Relaxed structures from a DFT study of these cases:
- the reaction O-H* + Ru(tmm)(CO)3 → O-Ru(CO)3(tmm·H)* (Ru(tmm)(CO)3 = tricarbonyl(trimethylenemethane)ruthenium) at a full inhibitor layer of acetylacetone (enol) (bound by Hacac + OH* → C5H7O2* + H2O; 3.6 per nm²), less one molecule per cell, on amorphous Al2O3 with 7.2 OH per nm²
- the reaction [C5H7O2]* + Ru(tmm)(CO)3 → [C5H7O2]Ru(tmm)(CO)2* + CO (Ru(tmm)(CO)3 = tricarbonyl(trimethylenemethane)ruthenium) at a full inhibitor layer of acetylacetone (enol) (bound by Hacac + OH* → C5H7O2* + H2O; 3.6 per nm²), less one molecule per cell, on amorphous Al2O3 with 7.2 OH per nm²
- the reaction Ru(tmm)(CO)3 → Ru(tmm)(CO)2* + CO (Ru(tmm)(CO)3 = tricarbonyl(trimethylenemethane)ruthenium) at a full inhibitor layer of acetylacetone (enol) (bound by Hacac + OH* → C5H7O2* + H2O; 3.6 per nm²) on amorphous Al2O3 with 7.2 OH per nm²
- tricarbonyl(trimethylenemethane)ruthenium adsorbed on a full inhibitor layer of acetylacetone (enol) (bound by Hacac + OH* → C5H7O2* + H2O; 3.6 per nm²), less one molecule per cell, on amorphous Al2O3 with 7.2 OH per nm²
- the reaction Ru(tmm)(CO)3 → Ru(tmm)(CO)2* + CO (Ru(tmm)(CO)3 = tricarbonyl(trimethylenemethane)ruthenium) at a full inhibitor layer of acetylacetone (enol) (bound by Hacac + OH* → C5H7O2* + H2O; 3.6 per nm²), less one molecule per cell, on amorphous Al2O3 with 7.2 OH per nm²
- the reaction [C5H7O2]* + Ru(tmm)(CO)3 → [C5H7O2]Ru(tmm)(CO)2* + CO (Ru(tmm)(CO)3 = tricarbonyl(trimethylenemethane)ruthenium) at a full inhibitor layer of acetylacetone (enol) (bound by Hacac + OH* → C5H7O2* + H2O; 3.6 per nm²) on amorphous Al2O3 with 7.2 OH per nm²
- tricarbonyl(trimethylenemethane)ruthenium adsorbed on a full inhibitor layer of acetylacetone (enol) (bound by Hacac + OH* → C5H7O2* + H2O; 3.6 per nm²) on amorphous Al2O3 with 7.2 OH per nm²
- the reaction O-H* + Ru(tmm)(CO)3 → O-Ru(CO)3(tmm·H)* (Ru(tmm)(CO)3 = tricarbonyl(trimethylenemethane)ruthenium) at a full inhibitor layer of acetylacetone (enol) (bound by Hacac + OH* → C5H7O2* + H2O; 3.6 per nm²) on amorphous Al2O3 with 7.2 OH per nm²

They can include metastable forms and reference structures, such as a clean host or a free molecule. Learned potentials proposed many of the starting structures, and made any amorphous part.

A slab (Al36C15H32O64), relaxed in r2SCAN+rVV10 with the first 52 atoms held:
147
Lattice="10.3634 0 0 -0.0736 10.699 0 0 0 30" pbc="T T F"
H 0.559 4.656 6
H 9.607 0.713 6.199
H 5.632 10.403 6.731
O 0.467 5.129 6.829
O 9.748 10.666 6.761
H 9.216 6.821 7.071
O 5.081 10.394 7.52
H 5.85 3.325 7.611
H 1.074 0.032 7.696
O 8.667 6.339 7.703
O 9.895 2.857 7.856
O 7.309 9.059 7.923
O 7.394 1.112 8.008
O 5.21 2.731 8.013
O 2.407 3.369 8.13
Al 9.449 4.684 8.081
Al 1.776 5.05 8.104
O 2.843 6.349 8.106
Al 8.641 10.293 8.097
O 1.708 0.529 8.281
Al 1.059 2.227 8.485
Al 5.694 1.061 8.626
O 7.882 4.029 8.639
O 9.609 8.793 8.656
Al 8.473 2.212 8.85
Al 5.698 9.097 8.78
Al 8.071 7.672 8.858
O 3.776 9.044 9.201
Al 3.864 3.176 9.336
O 0.419 4.942 9.326
O 9.387 0.712 9.424
Al 3.141 7.388 9.432
O 4.031 1.361 9.509
O 6.329 7.542 9.528
Al 2.936 10.63 9.5
O 5.972 10.427 9.972
Al 6.879 4.149 10.114
O 0.801 2.328 10.245
O 5.134 4.168 10.174
Al 10.305 8.272 10.16
O 1.593 7.613 10.329
O 9.011 7.104 10.36
O 7.605 2.534 10.503
O 2.728 4.054 10.619
Al 0.226 0.58 10.739
O 4.096 6.629 10.674
Al 0.954 4.024 10.781
O 1.936 10.629 10.955
O 7.274 5.504 11.122
Al 5.875 6.843 11.183
O 9.971 9.604 11.252
Al 4.009 4.947 11.604
Al 5.9 10.114 11.639
Al 8.884 5.951 11.721
O 10.025 4.574 11.917
Al 8.027 1.829 12.084
Al 2.004 7.264 12.069
O 9.714 1.264 12.225
O 6.43 8.445 12.193
O 4.392 10.483 12.499
O 6.835 0.622 12.557
O 2.496 5.649 12.553
O 5.228 5.988 12.619
O 0.268 7.4 12.615
O 4.556 3.533 12.722
Al 2.547 10.396 12.686
Al 10.099 9.104 12.894
O 2.718 8.54 13.068
O 7.732 3.163 13.189
O 2.355 1.368 13.38
O 8.617 5.922 13.593
O 0.838 10.226 13.578
Al 6.058 3.29 13.742
Al 0.322 1.196 13.766
Al 3.531 2.566 13.806
Al 9.587 4.314 13.78
Al 7.128 8.451 13.877
Al 5.396 0.212 14.006
O 0.362 2.956 14.031
O 8.883 8.525 14.017
Al 2.308 5.319 14.279
Al 5.171 6.114 14.323
Al 10.015 6.99 14.387
O 5.091 1.881 14.471
H 1.206 3.241 14.488
O 0.592 5.486 14.5
O 6.718 9.973 14.693
O 2.733 3.743 14.799
O 6.538 7.116 14.839
O 6.047 4.656 14.851
O 3.517 6.556 14.872
Al 2.897 8.314 14.933
O 4.018 9.882 14.942
O 9.358 1.021 15.072
O 1.002 8.067 15.14
Al 7.572 5.566 15.332
O 8.74 4.142 15.442
H 0.635 8.819 15.626
Al 7.952 0.055 15.808
H 4.176 9.882 15.9
O 7.365 1.765 16.069
Al 9.057 2.547 16.11
O 9.118 6.635 16.086
O 0.515 2.511 16.609
H 6.667 1.967 16.693
O 3.083 8.497 16.741
O 9.133 9.832 16.826
H 3.033 2.798 16.948
H 0.987 5.156 16.874
H 1.287 6.885 16.963
O 6.822 5.694 17.076
H 2.736 1.083 17.183
C 9.615 6.239 17.235
H 3.308 7.662 17.154
O 6.577 10.315 17.211
C 0.717 6.074 17.409
C 2.583 2.072 17.631
C 1.114 2.327 17.713
H 0.811 8.804 17.923
O 8.682 2.687 17.979
C 9.13 9.478 18.063
C 7.406 5.776 18.188
C 8.794 5.937 18.306
C 6.728 9.797 18.355
H 0.964 5.958 18.463
H 3.062 2.094 18.609
H 4.725 9.143 18.573
C 0.108 9.197 18.659
C 7.982 9.405 18.846
C 0.44 2.343 18.944
C 9.425 2.528 19.004
H 0.521 10.154 18.997
C 5.486 9.642 19.179
H 9.258 5.771 19.268
H 5.767 6.431 19.349
H 6.026 4.695 19.391
C 6.539 5.66 19.404
H 5.089 10.633 19.415
H 0.041 8.533 19.52
H 0.998 2.196 19.858
H 8.064 9.027 19.856
H 5.663 9.099 20.105
C 8.712 2.52 20.323
H 7.098 5.772 20.331
H 8.054 1.647 20.357
H 8.078 3.405 20.398
H 9.398 2.483 21.168

A slab (Al36C22H38O67Ru), relaxed in r2SCAN+rVV10 with the first 52 atoms held:
164
Lattice="10.3634 0 0 -0.0736 10.699 0 0 0 32.5" pbc="T T F"
H 0.559 4.656 6
H 9.607 0.713 6.199
H 5.632 10.403 6.731
O 0.467 5.129 6.829
O 9.748 10.666 6.761
H 9.216 6.821 7.071
O 5.081 10.394 7.52
H 5.85 3.325 7.611
H 1.074 0.032 7.696
O 8.667 6.339 7.703
O 9.895 2.857 7.856
O 7.309 9.059 7.923
O 7.394 1.112 8.008
O 5.21 2.731 8.013
O 2.407 3.369 8.13
Al 9.449 4.684 8.081
Al 1.776 5.05 8.104
O 2.843 6.349 8.106
Al 8.641 10.293 8.097
O 1.708 0.529 8.281
Al 1.059 2.227 8.485
Al 5.694 1.061 8.626
O 7.882 4.029 8.639
O 9.609 8.793 8.656
Al 8.473 2.212 8.85
Al 5.698 9.097 8.78
Al 8.071 7.672 8.858
O 3.776 9.044 9.201
Al 3.864 3.176 9.336
O 0.419 4.942 9.326
O 9.387 0.712 9.424
Al 3.141 7.388 9.432
O 4.031 1.361 9.509
O 6.329 7.542 9.528
Al 2.936 10.63 9.5
O 5.972 10.427 9.972
Al 6.879 4.149 10.114
O 0.801 2.328 10.245
O 5.134 4.168 10.174
Al 10.305 8.272 10.16
O 1.593 7.613 10.329
O 9.011 7.104 10.36
O 7.605 2.534 10.503
O 2.728 4.054 10.619
Al 0.226 0.58 10.739
O 4.096 6.629 10.674
Al 0.954 4.024 10.781
O 1.936 10.629 10.955
O 7.274 5.504 11.122
Al 5.875 6.843 11.183
O 9.971 9.604 11.252
Al 4.009 4.947 11.604
Al 8.877 5.965 11.73
Al 5.962 10.146 11.688
O 10.022 4.585 11.924
Al 8.106 1.812 12.05
Al 1.933 7.252 12.059
O 9.805 1.285 12.228
O 6.397 8.418 12.224
O 7.174 0.439 12.497
O 2.45 5.643 12.518
O 5.211 5.959 12.602
O 0.185 7.416 12.627
O 4.437 10.483 12.576
O 4.586 3.475 12.706
Al 2.564 10.323 12.701
Al 9.972 9.124 12.877
O 2.695 8.494 13.024
O 7.748 3.097 13.202
O 2.317 1.313 13.376
O 8.601 5.923 13.609
O 0.777 10.159 13.627
Al 3.517 2.528 13.744
Al 0.4 1.197 13.75
Al 6.068 3.167 13.778
Al 9.581 4.311 13.777
Al 7.04 8.469 13.919
O 0.36 2.957 14.022
O 8.806 8.579 14.075
Al 2.275 5.305 14.229
Al 4.999 0.023 14.307
Al 5.165 6.047 14.295
Al 9.987 7.007 14.421
O 5.013 1.785 14.482
H 1.213 3.251 14.465
O 0.58 5.511 14.53
O 2.71 3.726 14.698
O 6.047 4.599 14.806
O 3.507 6.505 14.847
O 6.492 7.081 14.844
O 6.524 9.98 14.803
Al 2.876 8.276 14.924
H 0.797 9.033 14.875
O 9.452 1 15.132
O 1.005 8.101 15.137
O 3.652 9.832 15.066
Al 7.553 5.52 15.307
O 8.776 4.156 15.442
Al 7.87 0.291 15.542
O 7.343 1.94 15.946
Al 9.126 2.579 16.132
O 9.032 6.648 16.107
H 1.826 10.409 16.507
O 0.626 2.698 16.551
H 6.727 2.01 16.716
H 3.192 2.331 16.827
H 1.046 5.565 16.812
H 3.248 6.984 16.775
O 3.035 7.919 16.872
O 6.774 5.473 17.048
H 2.999 4.015 17.133
H 1.047 7.256 17.219
H 0.631 9.266 17.182
O 7.969 10.376 17.21
C 9.512 6.257 17.263
O 6.425 8.163 17.433
C 1.236 10.144 17.386
C 2.76 3.029 17.542
C 0.605 6.302 17.493
H 0.621 0.272 17.587
C 1.279 2.868 17.625
H 3.791 0.396 17.7
O 8.841 2.574 17.993
C 5.427 8.264 17.957
O 5.854 1.939 18.112
C 7.356 5.501 18.163
C 8.717 5.797 18.296
H 9.078 8.541 18.393
H 3.234 2.918 18.513
H 0.84 6.032 18.519
C 7.815 10.263 18.476
C 2.094 10.009 18.593
C 3.369 10.608 18.601
Ru 3.703 8.384 18.818
C 0.646 2.907 18.874
C 9.635 2.747 18.983
C 8.72 9.255 19.129
C 6.144 1.346 19.161
H 5.917 4.321 19.18
H 9.195 5.624 19.25
C 7.034 0.243 19.331
C 6.517 5.215 19.365
C 3.396 6.582 19.387
H 3.854 0.284 19.527
H 5.829 6.052 19.497
H 0.857 8.522 19.528
H 9.577 9.788 19.549
C 1.743 9.13 19.646
H 1.238 3.052 19.766
O 3.158 5.563 19.849
H 8.226 8.726 19.945
H 4.613 2.423 20.234
C 9.02 2.748 20.349
H 8.068 3.27 20.32
H 7.104 5.116 20.275
H 7.037 10.601 20.358
C 5.51 1.846 20.455
C 4.455 8.778 20.472
H 8.808 1.718 20.647
H 2.001 9.37 20.671
H 6.213 2.504 20.971
H 5.277 1.035 21.146
H 9.68 3.202 21.087
O 4.936 8.998 21.491

A slab (Al36C15H32O64), relaxed in r2SCAN+rVV10 with the first 52 atoms held:
147
Lattice="10.3634 0 0 -0.0736 10.699 0 0 0 30" pbc="T T F"
H 0.559 4.656 6
H 9.607 0.713 6.199
H 5.632 10.403 6.731
O 0.467 5.129 6.829
O 9.748 10.666 6.761
H 9.216 6.821 7.071
O 5.081 10.394 7.52
H 5.85 3.325 7.611
H 1.074 0.032 7.696
O 8.667 6.339 7.703
O 9.895 2.857 7.856
O 7.309 9.059 7.923
O 7.394 1.112 8.008
O 5.21 2.731 8.013
O 2.407 3.369 8.13
Al 9.449 4.684 8.081
Al 1.776 5.05 8.104
O 2.843 6.349 8.106
Al 8.641 10.293 8.097
O 1.708 0.529 8.281
Al 1.059 2.227 8.485
Al 5.694 1.061 8.626
O 7.882 4.029 8.639
O 9.609 8.793 8.656
Al 8.473 2.212 8.85
Al 5.698 9.097 8.78
Al 8.071 7.672 8.858
O 3.776 9.044 9.201
Al 3.864 3.176 9.336
O 0.419 4.942 9.326
O 9.387 0.712 9.424
Al 3.141 7.388 9.432
O 4.031 1.361 9.509
O 6.329 7.542 9.528
Al 2.936 10.63 9.5
O 5.972 10.427 9.972
Al 6.879 4.149 10.114
O 0.801 2.328 10.245
O 5.134 4.168 10.174
Al 10.305 8.272 10.16
O 1.593 7.613 10.329
O 9.011 7.104 10.36
O 7.605 2.534 10.503
O 2.728 4.054 10.619
Al 0.226 0.58 10.739
O 4.096 6.629 10.674
Al 0.954 4.024 10.781
O 1.936 10.629 10.955
O 7.274 5.504 11.122
Al 5.875 6.843 11.183
O 9.971 9.604 11.252
Al 4.009 4.947 11.604
Al 5.901 10.114 11.639
Al 8.884 5.951 11.721
O 10.025 4.573 11.916
Al 8.028 1.83 12.084
Al 2.002 7.264 12.069
O 9.713 1.265 12.225
O 6.43 8.445 12.193
O 4.392 10.483 12.499
O 6.835 0.623 12.557
O 2.496 5.649 12.552
O 5.228 5.988 12.619
O 0.267 7.399 12.615
O 4.558 3.533 12.722
Al 2.547 10.396 12.686
Al 10.098 9.104 12.894
O 2.716 8.541 13.068
O 7.735 3.165 13.19
O 2.355 1.369 13.379
O 8.616 5.921 13.593
O 0.836 10.227 13.578
Al 6.059 3.289 13.743
Al 0.318 1.195 13.768
Al 3.53 2.567 13.805
Al 9.582 4.312 13.779
Al 7.127 8.45 13.877
Al 5.392 0.212 14.007
O 0.358 2.954 14.035
O 8.882 8.524 14.016
Al 2.306 5.319 14.279
Al 5.17 6.114 14.323
Al 10.013 6.989 14.387
O 5.09 1.881 14.471
H 1.203 3.241 14.49
O 0.59 5.485 14.498
O 6.715 9.972 14.692
O 2.732 3.743 14.798
O 6.537 7.116 14.839
O 6.047 4.655 14.851
O 3.516 6.556 14.872
Al 2.894 8.314 14.932
O 4.014 9.883 14.942
O 9.355 1.019 15.073
O 1.001 8.067 15.138
Al 7.571 5.565 15.333
O 8.739 4.143 15.443
H 0.633 8.818 15.625
Al 7.943 0.059 15.809
H 4.169 9.882 15.902
O 7.36 1.771 16.061
Al 9.056 2.547 16.108
O 9.117 6.637 16.085
O 0.514 2.51 16.612
H 6.659 1.979 16.68
O 3.079 8.495 16.741
O 9.118 9.836 16.835
H 0.992 5.177 16.863
H 3.028 2.835 16.956
H 1.285 6.905 16.979
O 6.821 5.694 17.077
H 3.319 7.661 17.148
H 2.75 1.12 17.2
C 9.614 6.245 17.236
O 6.56 10.327 17.208
C 0.716 6.085 17.411
C 2.584 2.109 17.643
C 1.113 2.352 17.719
H 0.795 8.829 17.942
O 8.677 2.683 17.976
C 9.107 9.48 18.07
C 7.404 5.786 18.189
C 8.792 5.945 18.307
C 6.704 9.807 18.352
H 0.961 5.953 18.464
H 3.062 2.143 18.621
H 4.683 9.197 18.564
C 0.082 9.205 18.676
C 7.953 9.405 18.847
C 0.438 2.383 18.949
C 9.421 2.553 19.005
H 0.48 10.163 19.033
C 5.46 9.669 19.174
H 9.255 5.783 19.27
H 5.962 4.767 19.377
C 6.534 5.697 19.404
H 5.811 6.516 19.363
H 5.09 10.667 19.426
H 0.014 8.529 19.527
H 0.996 2.257 19.866
H 8.029 9.024 19.856
H 5.624 9.109 20.094
C 8.707 2.553 20.323
H 7.099 5.764 20.332
H 8.124 1.63 20.402
H 8 3.383 20.354
H 9.391 2.612 21.168

A slab (Al36C22H38O67Ru), relaxed in r2SCAN+rVV10 with the first 52 atoms held:
164
Lattice="10.3634 0 0 -0.0736 10.699 0 0 0 32.5" pbc="T T F"
H 0.559 4.656 6
H 9.607 0.713 6.199
H 5.632 10.403 6.731
O 0.467 5.129 6.829
O 9.748 10.666 6.761
H 9.216 6.821 7.071
O 5.081 10.394 7.52
H 5.85 3.325 7.611
H 1.074 0.032 7.696
O 8.667 6.339 7.703
O 9.895 2.857 7.856
O 7.309 9.059 7.923
O 7.394 1.112 8.008
O 5.21 2.731 8.013
O 2.407 3.369 8.13
Al 9.449 4.684 8.081
Al 1.776 5.05 8.104
O 2.843 6.349 8.106
Al 8.641 10.293 8.097
O 1.708 0.529 8.281
Al 1.059 2.227 8.485
Al 5.694 1.061 8.626
O 7.882 4.029 8.639
O 9.609 8.793 8.656
Al 8.473 2.212 8.85
Al 5.698 9.097 8.78
Al 8.071 7.672 8.858
O 3.776 9.044 9.201
Al 3.864 3.176 9.336
O 0.419 4.942 9.326
O 9.387 0.712 9.424
Al 3.141 7.388 9.432
O 4.031 1.361 9.509
O 6.329 7.542 9.528
Al 2.936 10.63 9.5
O 5.972 10.427 9.972
Al 6.879 4.149 10.114
O 0.801 2.328 10.245
O 5.134 4.168 10.174
Al 10.305 8.272 10.16
O 1.593 7.613 10.329
O 9.011 7.104 10.36
O 7.605 2.534 10.503
O 2.728 4.054 10.619
Al 0.226 0.58 10.739
O 4.096 6.629 10.674
Al 0.954 4.024 10.781
O 1.936 10.629 10.955
O 7.274 5.504 11.122
Al 5.875 6.843 11.183
O 9.971 9.604 11.252
Al 4.009 4.947 11.604
Al 5.899 10.104 11.649
Al 8.876 5.958 11.719
O 10.025 4.59 11.897
Al 8.016 1.815 12.084
Al 1.993 7.271 12.079
O 9.703 1.242 12.22
O 6.423 8.445 12.231
O 2.507 5.658 12.544
O 4.387 10.453 12.534
O 6.844 0.587 12.584
O 5.231 5.984 12.624
O 0.258 7.425 12.609
O 4.565 3.517 12.716
Al 2.534 10.367 12.69
Al 10.043 9.113 12.878
O 2.708 8.538 13.097
O 7.715 3.151 13.17
O 2.352 1.323 13.392
O 8.625 5.932 13.573
O 0.794 10.203 13.614
Al 9.629 4.344 13.747
Al 0.29 1.191 13.772
Al 3.523 2.544 13.77
Al 6.061 3.262 13.753
O 0.381 2.96 13.943
Al 7.112 8.463 13.937
Al 5.364 0.179 14.041
O 8.863 8.531 14.016
Al 2.331 5.316 14.268
Al 5.194 6.102 14.332
H 1.223 3.229 14.417
O 0.618 5.512 14.446
Al 10.016 7.004 14.38
O 5.061 1.853 14.474
O 2.728 3.724 14.757
O 6.072 4.642 14.849
O 6.663 9.976 14.794
O 3.537 6.552 14.872
O 6.55 7.099 14.879
O 9.318 1.028 15.05
Al 2.887 8.255 14.982
O 4.008 9.777 15.039
H 0.687 9.029 15.112
O 0.994 8.105 15.163
Al 7.608 5.55 15.344
O 8.816 4.163 15.393
Al 7.868 0.172 15.846
O 7.367 1.94 15.98
O 9.164 6.626 16.049
H 4.153 9.89 15.99
Al 9.11 2.577 16.067
O 0.588 2.389 16.433
H 3.069 2.021 16.473
H 6.68 2.176 16.609
H 0.96 4.912 16.677
H 1.497 6.587 16.8
O 8.938 9.806 16.793
O 2.859 8.351 16.885
H 2.468 0.443 16.969
C 4.495 4.252 17.115
O 6.976 5.506 17.123
C 9.736 6.165 17.139
H 1.936 8.528 17.079
C 0.818 5.853 17.22
C 2.577 1.489 17.284
O 6.658 0.106 17.415
C 1.215 2.057 17.489
O 5.011 3.333 17.53
O 8.867 2.749 17.937
O 6.412 8.101 18.048
H 0.227 8.309 18.146
H 0.895 9.946 18.074
C 9.153 9.854 18.06
H 3.179 1.51 18.187
C 7.624 5.574 18.205
H 1.071 5.674 18.257
C 8.989 5.858 18.254
C 5.314 8.08 18.385
C 0.103 9.33 18.507
C 7.06 0.105 18.618
C 0.647 2.177 18.758
C 9.678 2.552 18.91
H 2.686 5.208 18.98
C 8.267 10.375 18.986
Ru 3.561 7.994 19.081
H 9.517 5.642 19.172
H 5.323 1.162 19.282
H 6.44 4.285 19.416
C 6.907 5.269 19.475
H 1.238 1.94 19.631
C 3.426 5.748 19.552
H 6.113 6.004 19.593
H 0.211 9.345 19.587
C 3.214 9.747 19.598
C 6.109 0.529 19.688
H 4.362 5.231 19.683
H 0.98 6.886 19.836
H 8.547 10.383 20.03
H 5.571 10.336 20.116
O 3 0.015 20.171
H 8.056 2.717 20.295
C 9.141 2.753 20.295
H 7.568 5.315 20.337
C 1.799 7.369 20.352
H 6.629 1.039 20.498
C 3.013 6.656 20.565
H 9.455 3.734 20.664
H 9.547 2.009 20.981
C 4.069 7.463 21.112
H 1.511 8.112 21.086
H 5.051 7.02 21.237
H 3.813 8.217 21.849

A slab (Al36C21H38O66Ru), relaxed in r2SCAN+rVV10 with the first 52 atoms held:
162
Lattice="10.3634 0 0 -0.0736 10.699 0 0 0 32.5" pbc="T T F"
H 0.559 4.656 6
H 9.607 0.713 6.199
H 5.632 10.403 6.731
O 0.467 5.129 6.829
O 9.748 10.666 6.761
H 9.216 6.821 7.071
O 5.081 10.394 7.52
H 5.85 3.325 7.611
H 1.074 0.032 7.696
O 8.667 6.339 7.703
O 9.895 2.857 7.856
O 7.309 9.059 7.923
O 7.394 1.112 8.008
O 5.21 2.731 8.013
O 2.407 3.369 8.13
Al 9.449 4.684 8.081
Al 1.776 5.05 8.104
O 2.843 6.349 8.106
Al 8.641 10.293 8.097
O 1.708 0.529 8.281
Al 1.059 2.227 8.485
Al 5.694 1.061 8.626
O 7.882 4.029 8.639
O 9.609 8.793 8.656
Al 8.473 2.212 8.85
Al 5.698 9.097 8.78
Al 8.071 7.672 8.858
O 3.776 9.044 9.201
Al 3.864 3.176 9.336
O 0.419 4.942 9.326
O 9.387 0.712 9.424
Al 3.141 7.388 9.432
O 4.031 1.361 9.509
O 6.329 7.542 9.528
Al 2.936 10.63 9.5
O 5.972 10.427 9.972
Al 6.879 4.149 10.114
O 0.801 2.328 10.245
O 5.134 4.168 10.174
Al 10.305 8.272 10.16
O 1.593 7.613 10.329
O 9.011 7.104 10.36
O 7.605 2.534 10.503
O 2.728 4.054 10.619
Al 0.226 0.58 10.739
O 4.096 6.629 10.674
Al 0.954 4.024 10.781
O 1.936 10.629 10.955
O 7.274 5.504 11.122
Al 5.875 6.843 11.183
O 9.971 9.604 11.252
Al 4.009 4.947 11.604
Al 5.901 10.107 11.65
Al 8.878 5.959 11.717
O 10.016 4.579 11.892
Al 8.024 1.818 12.084
Al 1.986 7.269 12.068
O 9.709 1.245 12.228
O 6.421 8.449 12.239
O 2.502 5.66 12.534
O 4.391 10.465 12.531
O 6.846 0.595 12.589
O 5.227 5.988 12.625
O 0.25 7.413 12.598
O 4.574 3.514 12.715
Al 2.539 10.38 12.687
Al 10.062 9.108 12.884
O 2.707 8.536 13.078
O 7.736 3.159 13.175
O 2.356 1.339 13.4
O 8.607 5.924 13.568
O 0.818 10.207 13.591
Al 9.586 4.319 13.737
Al 0.324 1.191 13.77
Al 3.533 2.556 13.788
Al 6.07 3.265 13.757
Al 7.111 8.459 13.946
Al 5.386 0.188 14.037
O 0.374 2.961 13.956
O 8.864 8.527 14.011
Al 2.314 5.328 14.254
Al 5.183 6.101 14.333
H 1.209 3.246 14.425
O 0.598 5.502 14.43
Al 9.988 6.985 14.368
O 5.072 1.857 14.481
O 2.738 3.753 14.752
O 6.686 9.982 14.806
O 6.055 4.639 14.853
O 3.522 6.561 14.872
O 6.54 7.096 14.891
Al 2.869 8.275 14.937
O 4.02 9.788 15.007
O 9.395 1.024 15.1
O 0.967 8.076 15.145
H 0.588 8.952 15.312
O 8.809 4.157 15.408
Al 7.583 5.532 15.368
Al 7.913 0.164 15.853
O 7.397 1.93 15.941
H 4.137 9.89 15.963
Al 9.153 2.578 16.087
O 9.126 6.617 16.057
O 0.641 2.526 16.489
H 0.927 4.98 16.544
H 6.7 2.167 16.558
H 3.183 3.005 16.835
O 2.85 8.415 16.815
O 8.991 9.769 16.769
H 2.975 1.27 16.886
H 1.457 6.623 16.878
H 1.938 8.592 17.048
O 6.939 5.409 17.145
C 9.7 6.146 17.142
C 0.781 5.838 17.205
C 2.775 2.193 17.443
O 6.756 0.125 17.455
C 1.3 2.376 17.568
O 8.856 2.659 17.957
O 6.57 8.076 17.959
C 9.247 9.834 18.028
H 0.976 10.028 17.964
H 0.385 8.354 18.063
H 1.019 5.519 18.212
C 7.61 5.468 18.214
C 5.453 8.145 18.22
C 8.965 5.801 18.254
H 3.26 2.136 18.414
H 2.878 5.396 18.395
C 0.234 9.37 18.428
C 7.17 0.072 18.653
C 0.681 2.388 18.819
C 9.67 2.555 18.943
Ru 3.687 8.083 18.875
H 4.574 5.355 19.03
C 3.617 5.844 19.04
C 8.379 10.322 18.986
H 9.51 5.573 19.159
H 5.48 1.156 19.395
H 6.336 4.201 19.37
C 6.937 5.103 19.492
H 0.387 9.39 19.502
C 3.315 9.823 19.46
H 1.142 6.869 19.552
C 6.233 0.454 19.749
H 1.281 2.266 19.709
H 6.268 5.921 19.752
O 3.072 0.094 20.009
H 8.686 10.311 20.021
C 1.97 7.285 20.105
H 5.641 10.25 20.084
C 3.203 6.574 20.195
H 8.012 2.615 20.3
C 9.096 2.64 20.327
H 7.648 4.977 20.303
H 6.766 0.858 20.608
H 9.422 3.569 20.802
C 4.23 7.351 20.841
H 9.475 1.823 20.942
H 5.229 6.949 20.937
H 1.697 7.927 20.936
H 3.93 7.996 21.66
